Relaxed structures from a DFT study of a free-standing (111) film of 5 cation layers cut from polar orthorhombic (Pca21) ZrO2; polar axis c, with 1 × (O replaced by N on the positive face and H⁺ added on the negative face) per 46 Å² cell

They can include metastable forms, forms that only their symmetry keeps from distorting, and reference structures, such as a clean host or a free molecule. Many lattices were held, and may come from another functional. Learned potentials proposed many of the starting structures, and made any amorphous part.

A film (1 H, 1 N, 39 O and 20 Zr atoms), relaxed in r2SCAN+rVV10:
61
Lattice="7.1749 0 0 3.5716 6.3778 0 0 0 28.9" pbc="T T F"
O 1.005 0.023 6.98
O 8.735 5.805 7.113
O 3.555 2.452 7.164
O 6.92 2.539 7.664
Zr 3.43 4.991 7.843
Zr 1.784 1.625 7.933
Zr 5.141 1.391 7.982
Zr 7.23 4.606 8.268
O 3.327 0.287 8.651
O 9.073 3.69 8.739
O 5.134 4.378 8.789
O 6.494 0.069 9.187
O 4.701 1.996 9.926
O 1.552 1.436 10.001
N 7.233 4.627 10.319
Zr 3.459 0.417 10.796
Zr 5.38 3.722 10.881
Zr 8.828 3.376 10.961
O 3.359 4.5 11.04
Zr 7.156 0.258 11.119
O 6.965 2.287 11.652
O 5.41 5.806 11.757
O 5.16 0.162 11.903
O 2.863 2.006 12.152
O 5.16 3.47 12.999
O 8.253 4.053 12.961
O 7.228 0.261 13.361
Zr 7.034 2.468 13.773
Zr 5.23 5.381 13.945
Zr 8.929 5.729 13.88
Zr 3.562 2.263 14.035
O 3.357 0.12 14.073
O 3.358 4.307 14.604
O 5.423 1.451 14.723
O 1.558 2.144 14.853
O 6.45 4.044 15.122
O 4.648 6.043 15.924
O 8.755 5.501 16.001
O 3.621 2.289 16.314
Zr 3.429 4.483 16.718
Zr 1.768 1.346 16.838
Zr 5.215 1.056 16.958
O 6.937 2.139 17.034
Zr 7.151 4.305 17.001
O 6.915 6.319 17.574
O 8.996 3.466 17.677
O 5.147 4.106 17.791
O 10.065 6.057 18.116
O 1.581 1.176 18.942
O 4.595 1.704 18.904
O 7.217 4.353 19.273
Zr 5.31 3.465 19.738
Zr 3.423 0.087 19.779
Zr 8.73 3.005 19.793
Zr 10.566 6.363 20.02
O 3.281 4.048 20.077
O 6.856 2.131 20.514
O 5.258 5.479 20.53
O 8.706 6.129 20.763
O 2.671 1.637 21.153
H 3.168 1.927 21.92

A film (1 H, 1 N, 39 O and 20 Zr atoms), relaxed in r2SCAN+rVV10:
61
Lattice="7.1749 0 0 3.5716 6.3778 0 0 0 29" pbc="T T F"
O 1.023 0.024 6.978
O 8.749 5.809 7.114
O 3.567 2.451 7.159
O 6.936 2.541 7.66
Zr 3.446 4.997 7.842
Zr 1.797 1.628 7.934
Zr 5.155 1.396 7.981
Zr 7.244 4.609 8.268
O 3.341 0.29 8.653
O 9.087 3.693 8.738
O 5.149 4.375 8.785
O 6.514 0.075 9.186
O 4.717 1.998 9.926
O 1.566 1.442 10.002
N 7.245 4.629 10.319
Zr 3.472 0.421 10.796
Zr 5.392 3.725 10.881
Zr 8.842 3.381 10.962
O 3.372 4.504 11.038
Zr 7.169 0.263 11.119
O 6.977 2.291 11.656
O 5.421 5.812 11.757
O 5.173 0.163 11.903
O 2.88 2.012 12.152
O 5.171 3.477 13.001
O 8.268 4.055 12.964
O 7.237 0.264 13.365
Zr 7.044 2.473 13.776
Zr 5.241 5.385 13.948
Zr 8.939 5.732 13.882
Zr 3.571 2.269 14.037
O 3.368 0.126 14.072
O 3.37 4.312 14.614
O 5.431 1.458 14.727
O 1.57 2.146 14.851
O 6.463 4.05 15.123
O 4.67 6.042 15.931
O 8.762 5.51 16.002
O 3.628 2.295 16.328
Zr 3.437 4.49 16.73
Zr 1.774 1.354 16.84
Zr 5.224 1.061 16.957
O 6.944 2.146 17.028
Zr 7.149 4.311 17.007
O 6.934 6.326 17.591
O 8.992 3.48 17.678
O 5.155 4.112 17.811
O 10.079 6.075 18.104
O 1.593 1.19 18.931
O 4.623 1.706 18.929
O 7.211 4.349 19.291
Zr 3.441 0.095 19.785
Zr 8.739 3.015 19.797
Zr 5.31 3.467 19.768
O 3.302 4.073 20.014
Zr 10.574 6.363 20.014
O 6.897 2.125 20.546
O 5.274 5.516 20.58
O 8.727 6.093 20.756
O 2.792 1.709 21.158
H 2.512 1.396 22.022

A film (1 H, 1 N, 39 O and 20 Zr atoms), relaxed in r2SCAN+rVV10:
61
Lattice="7.1749 0 0 3.5716 6.3778 0 0 0 29" pbc="T T F"
O 8.804 5.275 6.994
O 3.534 2.552 7.224
O 4.708 6.285 7.153
O 7.082 2.507 7.682
Zr 3.359 4.957 7.872
Zr 1.838 1.573 7.991
Zr 5.157 1.859 8.259
Zr 7.339 4.571 8.297
O 3.538 0.332 8.657
O 5.228 4.025 8.726
O 9.13 3.635 8.956
O 6.393 0.128 9.198
O 1.58 1.339 10.053
O 4.639 2.057 10.18
N 7.238 4.651 10.383
Zr 3.479 0.382 10.849
Zr 8.851 3.347 11.044
Zr 5.431 3.783 11.023
O 3.391 4.534 11.077
Zr 7.132 0.251 11.152
O 6.988 2.296 11.706
O 5.424 5.814 11.85
O 5.167 0.167 11.989
O 2.831 2.011 12.251
O 8.252 4.067 13.042
O 5.177 3.473 13.091
O 7.236 0.269 13.425
Zr 7.053 2.467 13.849
Zr 5.238 5.397 14.037
Zr 8.942 5.737 13.959
Zr 3.567 2.262 14.116
O 3.366 0.128 14.168
O 3.366 4.313 14.681
O 5.438 1.456 14.804
O 1.564 2.151 14.941
O 6.458 4.046 15.205
O 4.649 6.052 16.005
O 8.764 5.504 16.084
O 3.629 2.294 16.395
Zr 3.433 4.486 16.799
Zr 1.777 1.351 16.926
Zr 5.223 1.059 17.038
O 6.944 2.143 17.122
Zr 7.157 4.307 17.081
O 6.921 6.324 17.654
O 9.004 3.469 17.759
O 5.152 4.113 17.872
O 10.07 6.06 18.199
O 1.587 1.179 19.026
O 4.6 1.708 18.985
O 7.223 4.357 19.355
Zr 5.315 3.47 19.819
Zr 3.43 0.091 19.862
Zr 8.735 3.009 19.877
Zr 10.571 6.366 20.102
O 3.286 4.053 20.159
O 6.861 2.135 20.596
O 5.264 5.483 20.612
O 8.712 6.133 20.847
O 2.677 1.641 21.235
H 3.172 1.927 22.006
